Relaxed structures from a DFT study of these cases:
- tricarbonyl(trimethylenemethane)ruthenium adsorbed on a full inhibitor layer of acetic acid (bound by AcOH → C2H3O2* + ½ H2; 6.8 per nm²) on bare Co(0001)
- the reaction [C2H3O2]* + Ru(tmm)(CO)3 → [C2H3O2]Ru(tmm)(CO)2* + CO (Ru(tmm)(CO)3 = tricarbonyl(trimethylenemethane)ruthenium) at a full inhibitor layer of acetic acid (bound by AcOH → C2H3O2* + ½ H2; 6.8 per nm²) on bare Co(0001)
- the reaction Ru(tmm)(CO)3 → C7H5O3Ru* + H* (by C-H scission; Ru(tmm)(CO)3 = tricarbonyl(trimethylenemethane)ruthenium) at a full inhibitor layer of acetic acid (bound by AcOH → C2H3O2* + ½ H2; 6.8 per nm²) on bare Co(0001)
- the reaction Ru(tmm)(CO)3 → Ru(tmm)(CO)2* + CO* (Ru(tmm)(CO)3 = tricarbonyl(trimethylenemethane)ruthenium) at a full inhibitor layer of acetic acid (bound by AcOH → C2H3O2* + ½ H2; 6.8 per nm²) on bare Co(0001)
- tricarbonyl(trimethylenemethane)ruthenium adsorbed on a full inhibitor layer of acetic acid (bound by AcOH → C2H3O2* + ½ H2; 6.8 per nm²), less one molecule per cell, on bare Co(0001)
- the reaction Ru(tmm)(CO)3 → C7H5O3Ru* + H* (by C-H scission; Ru(tmm)(CO)3 = tricarbonyl(trimethylenemethane)ruthenium) at a full inhibitor layer of acetic acid (bound by AcOH → C2H3O2* + ½ H2; 6.8 per nm²), less one molecule per cell, on bare Co(0001)
- the reaction Ru(tmm)(CO)3 → Ru(tmm)(CO)2* + CO* (Ru(tmm)(CO)3 = tricarbonyl(trimethylenemethane)ruthenium) at a full inhibitor layer of acetic acid (bound by AcOH → C2H3O2* + ½ H2; 6.8 per nm²), less one molecule per cell, on bare Co(0001)
- the reaction [C2H3O2]* + Ru(tmm)(CO)3 → [C2H3O2]Ru(tmm)(CO)2* + CO (Ru(tmm)(CO)3 = tricarbonyl(trimethylenemethane)ruthenium) at a full inhibitor layer of acetic acid (bound by AcOH → C2H3O2* + ½ H2; 6.8 per nm²), less one molecule per cell, on bare Co(0001)

They can include metastable forms and reference structures, such as a clean host or a free molecule. Learned potentials proposed many of the starting structures, and made any amorphous part.

A slab (C25Co112H33O21Ru, net moment 202.4 μB), relaxed in r2SCAN+rVV10 with the first 56 atoms held:
192
Lattice="13.0347 0 0 -6.5174 11.2884 0 0 0 27.5" pbc="T T F"
Co 3.724 0.537 6
Co 10.242 0.537 6
Co -0.466 1.344 6
Co 6.052 1.344 6
Co 1.862 2.15 6
Co 8.38 2.15 6
Co 4.19 2.957 6
Co 10.707 2.957 6
Co 0 3.763 6
Co 6.517 3.763 6
Co 2.328 4.569 6
Co 8.845 4.569 6
Co -1.862 5.375 6
Co 4.655 5.375 6
Co 0.465 6.182 6
Co 6.983 6.182 6
Co -3.724 6.988 6
Co 2.793 6.988 6
Co -1.397 7.794 6
Co 5.121 7.794 6
Co 0.931 8.601 6
Co 7.448 8.601 6
Co -3.259 9.407 6
Co 3.259 9.407 6
Co -0.931 10.213 6
Co 5.586 10.213 6
Co -5.121 11.02 6
Co 1.397 11.02 6
Co 5.121 0.269 8.001
Co 11.638 0.269 8.001
Co 0.931 1.075 8.001
Co 7.448 1.075 8.001
Co 3.259 1.881 8.001
Co 9.776 1.881 8.001
Co -0.931 2.688 8.001
Co 5.586 2.688 8.001
Co 1.397 3.494 8.001
Co 7.914 3.494 8.001
Co 3.724 4.3 8.001
Co 10.242 4.3 8.001
Co -0.465 5.107 8.001
Co 6.052 5.107 8.001
Co 1.862 5.913 8.001
Co 8.38 5.913 8.001
Co -2.328 6.719 8.001
Co 4.19 6.719 8.001
Co 0 7.526 8.001
Co 6.517 7.526 8.001
Co -4.19 8.332 8.001
Co 2.328 8.332 8.001
Co -1.862 9.138 8.001
Co 4.655 9.138 8.001
Co 0.466 9.945 8.001
Co 6.983 9.945 8.001
Co -3.724 10.751 8.001
Co 2.793 10.751 8.001
Co -0.475 1.36 10.021
Co 1.894 2.164 10.037
Co 8.392 2.165 10.042
Co 2.348 4.567 10.046
Co -1.845 5.366 10.031
Co -3.715 6.999 10.035
Co 2.818 6.998 10.016
Co 7.455 8.625 10.048
Co 10.237 0.545 10.073
Co 3.734 0.554 10.107
Co 6.035 1.357 10.071
Co 4.212 2.966 10.094
Co 10.717 2.97 10.088
Co 0.002 3.76 10.073
Co 6.531 3.762 10.064
Co 8.861 4.592 10.087
Co 4.663 5.368 10.066
Co 0.469 6.201 10.053
Co 7.01 6.186 10.061
Co -1.361 7.834 10.058
Co 5.127 7.81 10.056
Co 0.929 8.618 10.057
Co -3.225 9.441 10.053
Co 3.283 9.438 10.056
Co -0.916 10.239 10.103
Co 5.597 10.202 10.106
Co -5.112 10.999 10.069
Co 1.411 11.006 10.07
Co 0.939 1.114 11.865
Co 7.438 1.06 11.893
Co 1.911 5.958 11.908
Co -2.304 6.714 11.877
Co 6.535 7.542 11.948
Co -4.182 8.344 11.931
Co 2.334 8.309 11.911
Co 11.64 0.287 11.977
Co 9.759 1.927 12.018
Co -0.928 2.622 12.03
Co 7.949 3.506 12.007
Co 1.409 3.556 11.991
Co 3.706 4.3 12.031
Co 10.304 4.35 12.023
Co -0.411 5.105 12.003
Co 6.084 5.131 11.969
Co 8.408 5.932 12.049
Co 4.242 6.723 11.998
Co -0.002 7.486 12.047
Co -1.902 9.132 12.037
Co 4.599 9.102 12.041
Co -3.733 10.775 12.041
Co 5.144 0.271 12.081
Co 3.207 1.905 12.055
Co 5.622 2.713 12.053
Co 0.497 9.901 12.061
Co 6.956 10.029 12.145
Co 2.793 10.794 12.058
O 7.575 8.291 13.598
O 0.608 4.39 13.7
O 5.277 6.078 13.695
O 8.797 2.661 13.772
O 5.981 10.909 13.788
O 2.694 1.815 13.989
O 5.811 2.621 14.025
O 10.265 4.324 14.04
O -0.461 7.185 13.959
O -2.072 8.746 13.973
O 0.757 9.751 14.031
O -4.021 10.87 14.005
O 2.617 10.991 14.041
O 5.306 0.44 14.054
O -0.644 2.581 14.066
O 3.734 4.507 14.055
O 8.294 6.241 14.104
O 4.703 9.102 14.075
C 7.925 7.374 14.45
C 0.021 3.547 14.482
C 9.486 3.471 14.502
C 4.631 5.26 14.464
C -1.3 7.93 14.543
C 5.304 10.095 14.526
C 2.487 0.705 14.57
C 5.57 1.533 14.62
C 1.681 10.369 14.619
O 2.115 6.828 15.556
C 0.192 3.807 15.944
H 6.095 4.893 15.92
C 5.065 5.258 15.893
C 7.867 7.775 15.887
C 2.152 0.76 16.035
C 9.302 3.343 15.982
C -1.418 7.784 16.034
H -4.584 8.69 16.005
C 5.267 10.412 15.988
H 11.392 0.136 16.105
H 1.078 0.948 16.117
C 5.626 1.549 16.126
C 1.678 10.339 16.125
H 8.256 3.546 16.221
H 1.259 3.797 16.172
H -0.179 4.812 16.156
H -2.006 6.885 16.245
H 6.833 8.005 16.15
H 9.516 2.315 16.28
H 5.063 6.277 16.282
H 6.661 1.703 16.44
H 6.281 10.402 16.39
H 5.26 0.61 16.536
H 2.675 1.58 16.523
H 5.037 2.382 16.508
H -0.335 3.07 16.546
H 9.948 4.037 16.517
H 4.43 4.613 16.493
H 8.246 6.984 16.531
H -0.425 7.649 16.462
H -1.915 8.648 16.47
H 2.236 9.46 16.457
H 4.646 9.701 16.528
H 0.658 10.257 16.494
H -4.135 11.102 16.521
H 2.166 11.223 16.532
C 2.132 6.683 16.686
H -0.613 6.38 18.32
H 0.366 8.647 18.418
O 3.069 3.554 18.627
C 2.781 4.663 18.601
Ru 2.234 6.489 18.605
C 3.969 7.268 18.729
O 5.003 7.753 18.826
C 0.081 6.079 19.095
C 1.036 8.294 19.192
H -0.086 5.103 19.532
H 1.611 9.055 19.707
C 0.709 7.089 19.889
C 1.718 6.613 20.782
H 1.584 5.649 21.256
H 2.313 7.333 21.329

A slab (C25Co112H33O21Ru, net moment 202.4 μB), relaxed in r2SCAN+rVV10 with the first 56 atoms held:
192
Lattice="13.0347 0 0 -6.5174 11.2884 0 0 0 27.5" pbc="T T F"
Co 3.724 0.537 6
Co 10.242 0.537 6
Co -0.466 1.344 6
Co 6.052 1.344 6
Co 1.862 2.15 6
Co 8.38 2.15 6
Co 4.19 2.957 6
Co 10.707 2.957 6
Co 0 3.763 6
Co 6.517 3.763 6
Co 2.328 4.569 6
Co 8.845 4.569 6
Co -1.862 5.375 6
Co 4.655 5.375 6
Co 0.465 6.182 6
Co 6.983 6.182 6
Co -3.724 6.988 6
Co 2.793 6.988 6
Co -1.397 7.794 6
Co 5.121 7.794 6
Co 0.931 8.601 6
Co 7.448 8.601 6
Co -3.259 9.407 6
Co 3.259 9.407 6
Co -0.931 10.213 6
Co 5.586 10.213 6
Co -5.121 11.02 6
Co 1.397 11.02 6
Co 5.121 0.269 8.001
Co 11.638 0.269 8.001
Co 0.931 1.075 8.001
Co 7.448 1.075 8.001
Co 3.259 1.881 8.001
Co 9.776 1.881 8.001
Co -0.931 2.688 8.001
Co 5.586 2.688 8.001
Co 1.397 3.494 8.001
Co 7.914 3.494 8.001
Co 3.724 4.3 8.001
Co 10.242 4.3 8.001
Co -0.465 5.107 8.001
Co 6.052 5.107 8.001
Co 1.862 5.913 8.001
Co 8.38 5.913 8.001
Co -2.328 6.719 8.001
Co 4.19 6.719 8.001
Co 0 7.526 8.001
Co 6.517 7.526 8.001
Co -4.19 8.332 8.001
Co 2.328 8.332 8.001
Co -1.862 9.138 8.001
Co 4.655 9.138 8.001
Co 0.466 9.945 8.001
Co 6.983 9.945 8.001
Co -3.724 10.751 8.001
Co 2.793 10.751 8.001
Co -0.473 1.362 10.024
Co 1.893 2.164 10.039
Co 8.389 2.165 10.042
Co 2.348 4.563 10.042
Co -1.85 5.385 10.048
Co 0.471 6.195 10.045
Co 2.82 6.998 10.015
Co 7.456 8.62 10.04
Co 3.732 0.553 10.111
Co 10.24 0.553 10.072
Co 6.034 1.355 10.072
Co 4.212 2.962 10.09
Co 10.715 2.979 10.085
Co -0.003 3.763 10.066
Co 6.527 3.762 10.068
Co 8.857 4.59 10.085
Co 4.66 5.367 10.07
Co 7.004 6.183 10.053
Co -3.708 6.992 10.053
Co -1.36 7.811 10.075
Co 5.122 7.809 10.057
Co 0.927 8.618 10.057
Co -3.23 9.438 10.052
Co 3.285 9.442 10.052
Co -0.911 10.238 10.094
Co 5.598 10.204 10.103
Co -5.11 11 10.071
Co 1.413 11.007 10.069
Co 0.942 1.117 11.872
Co 7.438 1.059 11.892
Co 1.926 5.952 11.898
Co 6.531 7.545 11.934
Co -4.205 8.348 11.927
Co 2.355 8.316 11.903
Co 11.643 0.29 11.974
Co 9.761 1.936 12.014
Co -0.936 2.631 12.023
Co 7.95 3.5 12.009
Co 1.395 3.562 11.986
Co 3.699 4.285 12.029
Co 10.307 4.38 12.022
Co -0.416 5.118 11.988
Co 6.071 5.125 11.974
Co 8.38 5.92 12.033
Co 4.245 6.715 12.016
Co -2.326 6.763 11.975
Co 0.056 7.483 12.033
Co -1.888 9.14 12.005
Co 4.606 9.102 12.042
Co -3.725 10.758 12.046
Co 5.138 0.263 12.085
Co 3.198 1.894 12.062
Co 5.618 2.706 12.054
Co 0.497 9.911 12.062
Co 6.954 10.032 12.134
Co 2.803 10.801 12.052
O 7.563 8.265 13.604
O 0.586 4.395 13.699
O 5.252 6.046 13.728
O -2.262 7.963 13.723
O 8.796 2.692 13.779
O 6.014 10.913 13.788
O 2.635 1.754 13.983
O 5.81 2.614 14.027
O 10.273 4.35 14.037
O -0.159 7.293 14.039
O 0.726 9.86 14.036
O -3.954 10.802 14.029
O 2.646 11.008 14.029
O 5.269 0.442 14.065
O -0.661 2.577 14.051
O 3.7 4.475 14.056
O 8.243 6.192 14.077
O 4.72 9.114 14.072
C 7.888 7.324 14.438
C 0.003 3.542 14.473
C 9.495 3.497 14.504
C 4.589 5.23 14.482
C -1.24 7.72 14.477
C 5.338 10.097 14.523
C 2.5 0.643 14.58
C 5.568 1.529 14.626
C 1.691 10.419 14.613
O 2.306 6.954 15.656
C 0.177 3.79 15.935
C 4.986 5.22 15.924
C 7.811 7.691 15.884
C -1.43 7.986 15.937
C 9.328 3.369 15.986
H 6.008 4.836 15.978
H -4.639 8.6 16.04
H -1.8 9.008 16.047
C 5.324 10.398 15.99
H 11.418 0.107 16.127
C 2.193 0.709 16.051
C 5.674 1.539 16.13
H 6.771 7.919 16.129
C 1.741 10.35 16.116
H 1.135 0.959 16.157
H 8.286 3.58 16.237
H 1.245 3.767 16.158
H -0.186 4.797 16.15
H 9.537 2.339 16.281
H 4.987 6.236 16.321
H -2.189 7.308 16.334
H 6.714 1.721 16.406
H 2.435 9.549 16.381
H 6.346 10.415 16.369
H 2.768 1.501 16.528
H 5.078 2.357 16.537
H -0.358 3.057 16.536
H 9.984 4.057 16.514
H 4.323 4.584 16.505
H 8.174 6.882 16.514
H -0.496 7.861 16.48
H 4.733 9.663 16.532
H 0.762 10.118 16.528
H -4.133 11.041 16.535
H 2.127 11.28 16.532
H 5.347 0.591 16.55
C 2.116 6.734 16.758
H 4.273 8.01 18.53
O 2.86 3.496 18.6
C 2.492 4.582 18.592
Ru 1.918 6.397 18.648
H 2.147 9.255 18.634
O -1.08 5.813 18.71
C 0.046 6.023 18.661
C 3.872 7.312 19.254
C 1.79 8.529 19.353
H 4.577 6.606 19.675
H 0.858 8.768 19.848
C 2.742 7.71 20.036
C 2.178 6.68 20.854
H 2.841 5.956 21.311
H 1.256 6.883 21.383

A slab (C25Co112H33O21Ru, net moment 200.7 μB), relaxed in r2SCAN+rVV10 with the first 56 atoms held:
192
Lattice="13.0347 0 0 -6.5174 11.2884 0 0 0 27.5" pbc="T T F"
Co 3.724 0.537 6
Co 10.242 0.537 6
Co -0.466 1.344 6
Co 6.052 1.344 6
Co 1.862 2.15 6
Co 8.38 2.15 6
Co 4.19 2.957 6
Co 10.707 2.957 6
Co 0 3.763 6
Co 6.517 3.763 6
Co 2.328 4.569 6
Co 8.845 4.569 6
Co -1.862 5.375 6
Co 4.655 5.375 6
Co 0.465 6.182 6
Co 6.983 6.182 6
Co -3.724 6.988 6
Co 2.793 6.988 6
Co -1.397 7.794 6
Co 5.121 7.794 6
Co 0.931 8.601 6
Co 7.448 8.601 6
Co -3.259 9.407 6
Co 3.259 9.407 6
Co -0.931 10.213 6
Co 5.586 10.213 6
Co -5.121 11.02 6
Co 1.397 11.02 6
Co 5.121 0.269 8.001
Co 11.638 0.269 8.001
Co 0.931 1.075 8.001
Co 7.448 1.075 8.001
Co 3.259 1.881 8.001
Co 9.776 1.881 8.001
Co -0.931 2.688 8.001
Co 5.586 2.688 8.001
Co 1.397 3.494 8.001
Co 7.914 3.494 8.001
Co 3.724 4.3 8.001
Co 10.242 4.3 8.001
Co -0.465 5.107 8.001
Co 6.052 5.107 8.001
Co 1.862 5.913 8.001
Co 8.38 5.913 8.001
Co -2.328 6.719 8.001
Co 4.19 6.719 8.001
Co 0 7.526 8.001
Co 6.517 7.526 8.001
Co -4.19 8.332 8.001
Co 2.328 8.332 8.001
Co -1.862 9.138 8.001
Co 4.655 9.138 8.001
Co 0.466 9.945 8.001
Co 6.983 9.945 8.001
Co -3.724 10.751 8.001
Co 2.793 10.751 8.001
Co 10.262 0.543 10.021
Co -0.48 1.346 10.044
Co 1.871 2.187 10.014
Co 10.717 2.982 10.04
Co 4.681 5.362 10.039
Co -3.739 6.998 10.045
Co 2.805 6.985 10.002
Co 5.168 7.82 10.013
Co 3.277 9.387 10.032
Co -0.939 10.227 10.042
Co -5.094 11.014 10.035
Co 1.39 11.029 10.031
Co 3.74 0.544 10.057
Co 6.066 1.36 10.085
Co 8.372 2.171 10.062
Co 4.221 2.987 10.055
Co 0.02 3.76 10.114
Co 6.532 3.78 10.101
Co 2.336 4.57 10.1
Co 8.847 4.588 10.106
Co -1.852 5.35 10.052
Co 0.453 6.185 10.073
Co 6.98 6.189 10.119
Co -1.383 7.806 10.071
Co 0.914 8.571 10.061
Co 7.472 8.599 10.082
Co -3.244 9.409 10.09
Co 5.585 10.213 10.1
Co 0.96 1.108 11.874
Co 3.291 1.918 11.915
Co 9.802 1.87 11.919
Co -2.34 6.672 11.942
Co 4.2 6.754 11.886
Co 0.498 9.94 11.924
Co 2.823 10.74 11.885
Co 5.163 0.238 12.014
Co 7.502 1.062 12.014
Co -0.927 2.657 11.984
Co 5.578 2.653 12.049
Co 3.692 4.335 12.029
Co 1.861 5.997 12
Co 2.315 8.354 11.999
Co -1.839 9.134 12.02
Co 4.63 9.116 12.026
Co 7.018 9.973 11.972
Co -3.708 10.8 12.02
Co 11.732 0.268 12.104
Co 7.907 3.5 12.052
Co 10.227 4.26 12.07
Co -0.462 5.116 12.083
Co 5.986 5.099 12.089
Co 8.372 5.963 12.063
Co 6.499 7.555 12.055
Co -4.153 8.372 12.053
Co 1.372 3.602 12.183
Co -0.042 7.484 12.219
C 3.133 6.928 13.302
C -1.245 6.452 13.415
O 1.977 1.936 13.508
O 10.043 0.669 13.568
C 0.749 8.304 13.694
O 6.301 10.782 13.734
O 1.163 9.451 13.876
O 5.305 0.221 13.957
O 7.88 0.837 14.01
O 5.497 2.425 14.005
O -0.776 2.483 13.969
O 7.999 3.453 14.003
O 10.132 4.087 14.023
O 3.577 4.237 14.008
O 0.464 4.322 14.034
O 5.64 5.086 14.028
O 8.242 6.091 14.001
O 6.581 7.578 14.004
O -4.013 8.59 14.012
O -1.855 9.098 13.98
O 4.605 9.374 14.044
O -3.88 11.183 14.049
C 9.033 0.605 14.386
C 2.256 1.017 14.387
O 2.935 6.961 14.506
C 5.549 10.045 14.488
C 5.485 1.3 14.568
C -0.297 3.441 14.606
C 9.045 3.803 14.6
C 4.614 4.641 14.605
O -1.308 6.373 14.647
Ru 0.803 6.61 14.625
C 7.417 6.839 14.591
C -2.932 8.889 14.587
C 9.318 0.2 15.792
C 2.068 1.379 15.819
H 3.023 10.419 15.779
C 5.882 10.069 15.944
H 0.998 1.325 16.032
H 2.397 2.405 15.984
H -0.139 8.799 16.036
H 6.937 9.809 16.046
C 5.697 1.256 16.055
C -0.62 3.553 16.06
C 9.015 3.832 16.103
C 4.623 4.636 16.106
C 7.428 6.81 16.09
C -2.912 8.991 16.082
H 10.198 0.721 16.166
C 0.662 8.078 16.174
H 1.646 8.546 16.217
H 6.541 1.9 16.303
H -1.386 2.822 16.302
H -0.971 4.56 16.285
H 5.756 11.083 16.328
H 5.894 0.235 16.376
H 8.455 0.379 16.428
H 6.98 5.871 16.41
H -2.267 9.819 16.376
H 2.592 0.677 16.464
H 9.426 2.9 16.494
H 7.989 3.923 16.451
H 5.515 4.118 16.458
H 3.73 4.161 16.504
H 9.623 4.654 16.477
H 4.663 5.667 16.461
H 8.452 6.832 16.456
H 6.852 7.63 16.507
H -2.485 8.07 16.486
H -3.915 9.129 16.48
H 5.257 9.376 16.502
H 4.82 1.643 16.577
C 1.409 5.983 16.601
H 2.447 6.305 16.625
H 0.262 3.363 16.668
H 1.295 4.945 16.893
C 0.47 6.972 17.119
C -0.524 6.799 18.013
H -1.238 7.585 18.224
H -0.612 5.876 18.575

A slab (C25Co112H33O21Ru, net moment 202.4 μB), relaxed in r2SCAN+rVV10 with the first 56 atoms held:
192
Lattice="13.0347 0 0 -6.5174 11.2884 0 0 0 27.5" pbc="T T F"
Co 3.724 0.537 6
Co 10.242 0.537 6
Co -0.466 1.344 6
Co 6.052 1.344 6
Co 1.862 2.15 6
Co 8.38 2.15 6
Co 4.19 2.957 6
Co 10.707 2.957 6
Co 0 3.763 6
Co 6.517 3.763 6
Co 2.328 4.569 6
Co 8.845 4.569 6
Co -1.862 5.375 6
Co 4.655 5.375 6
Co 0.465 6.182 6
Co 6.983 6.182 6
Co -3.724 6.988 6
Co 2.793 6.988 6
Co -1.397 7.794 6
Co 5.121 7.794 6
Co 0.931 8.601 6
Co 7.448 8.601 6
Co -3.259 9.407 6
Co 3.259 9.407 6
Co -0.931 10.213 6
Co 5.586 10.213 6
Co -5.121 11.02 6
Co 1.397 11.02 6
Co 5.121 0.269 8.001
Co 11.638 0.269 8.001
Co 0.931 1.075 8.001
Co 7.448 1.075 8.001
Co 3.259 1.881 8.001
Co 9.776 1.881 8.001
Co -0.931 2.688 8.001
Co 5.586 2.688 8.001
Co 1.397 3.494 8.001
Co 7.914 3.494 8.001
Co 3.724 4.3 8.001
Co 10.242 4.3 8.001
Co -0.465 5.107 8.001
Co 6.052 5.107 8.001
Co 1.862 5.913 8.001
Co 8.38 5.913 8.001
Co -2.328 6.719 8.001
Co 4.19 6.719 8.001
Co 0 7.526 8.001
Co 6.517 7.526 8.001
Co -4.19 8.332 8.001
Co 2.328 8.332 8.001
Co -1.862 9.138 8.001
Co 4.655 9.138 8.001
Co 0.466 9.945 8.001
Co 6.983 9.945 8.001
Co -3.724 10.751 8.001
Co 2.793 10.751 8.001
Co 10.262 0.545 10.032
Co -0.464 1.353 10.017
Co 1.869 2.179 10.045
Co 10.709 2.975 10.049
Co 7.007 6.173 10.038
Co 0.95 8.598 10.049
Co 7.474 8.611 10.016
Co -3.228 9.427 10.048
Co 3.273 9.416 10.042
Co -0.924 10.235 10.049
Co 1.416 11.042 10.047
Co 3.74 0.547 10.06
Co 6.06 1.357 10.091
Co 8.374 2.171 10.085
Co 4.211 2.984 10.056
Co 0.004 3.756 10.098
Co 6.534 3.765 10.08
Co 2.319 4.569 10.084
Co 8.851 4.567 10.115
Co -1.862 5.379 10.087
Co 4.646 5.375 10.075
Co 0.453 6.189 10.051
Co -3.689 6.97 10.077
Co 2.806 6.995 10.054
Co -1.387 7.792 10.098
Co 5.112 7.791 10.055
Co 5.599 10.177 10.081
Co -5.107 11.008 10.067
Co 11.721 0.252 11.937
Co 0.968 1.1 11.916
Co 3.253 1.892 11.945
Co 1.871 5.968 11.939
Co 6.531 7.562 11.88
Co -4.153 8.334 11.937
Co 0.476 9.958 11.923
Co 5.109 0.305 12.044
Co 7.45 1.062 12.019
Co 9.787 1.838 11.958
Co -0.962 2.623 11.974
Co 5.578 2.726 12.032
Co 3.658 4.304 12.024
Co 10.26 4.304 12.047
Co -0.463 5.115 12.007
Co 6.049 5.143 11.967
Co 8.36 5.937 12.025
Co 0.032 7.533 12.03
Co 4.62 9.109 12.04
Co -1.813 9.166 11.99
Co -3.719 10.741 12.008
Co 2.831 10.774 11.991
Co 7.93 3.497 12.103
Co -2.303 6.746 12.1
Co 4.24 6.746 12.082
Co 2.349 8.312 12.065
Co 6.983 9.989 12.097
Co 1.36 3.567 12.158
H 1.902 9.69 12.88
C 1.706 7.214 13.531
O 2.036 1.742 13.636
O 7.626 8.374 13.566
O 9.835 0.685 13.747
O 5.191 5.995 13.732
H 1.78 6.09 13.71
O 6.158 10.942 13.722
O 0.332 4.259 13.835
O -1.587 9.135 13.915
O 5.01 0.497 13.99
O 7.641 0.845 14.028
O -0.894 2.409 13.976
O 5.552 2.653 13.985
O 10.225 4.328 14.006
O 8.031 6.239 14.025
O -4.026 10.88 14.029
O 8.134 3.556 14.089
O 3.614 4.459 14.071
O -2.427 7.077 14.094
O 4.718 9.279 14.078
C 2.22 0.731 14.435
C 7.677 7.366 14.391
C 8.793 0.832 14.49
C -0.318 3.371 14.513
C 4.585 5.121 14.478
C 5.392 10.242 14.49
C 5.345 1.561 14.574
C 9.166 4.04 14.628
C -2.139 8.207 14.569
C 1.107 7.742 14.73
H 2.226 9.578 14.878
H 0.147 5.889 15.258
C 1.446 8.994 15.35
H 6.21 4.588 15.648
C 0.328 6.895 15.601
H 6.145 7.757 15.739
C 5.181 4.905 15.827
C 7.228 7.637 15.782
H 0.649 9.565 15.818
C 2.052 1.017 15.89
H -3.359 9.257 15.903
C 5.356 10.656 15.923
H 11.907 0.454 15.962
C 8.997 0.972 15.967
C -0.363 3.534 15.997
C -2.527 8.554 15.981
H 0.983 1 16.109
C 5.489 1.515 16.07
H 2.414 2.018 16.122
C 9.16 4.321 16.106
H -0.491 7.349 16.136
H 7.648 8.573 16.144
H 9.979 1.386 16.176
H -0.957 4.42 16.228
H 9.49 5.351 16.247
H 5.779 0.512 16.378
H 8.218 1.601 16.386
H 6.224 2.247 16.393
H 0.636 3.695 16.395
H 4.64 4.14 16.371
H 5.196 5.832 16.396
H 7.477 6.818 16.45
H 4.467 10.275 16.414
H 6.232 10.263 16.441
H 2.409 11.275 16.433
H 2.55 0.266 16.499
H 4.541 1.763 16.549
H -0.823 2.666 16.465
H 8.17 4.18 16.534
H -1.714 9.085 16.476
H 9.869 3.674 16.622
H -2.824 7.68 16.557
Ru 2.17 7.341 16.65
C 2.415 5.557 17.28
C 3.891 7.904 17.285
O 2.478 4.497 17.725
O 4.857 8.162 17.862
C 1.217 7.985 18.118
O 0.615 8.37 19.019
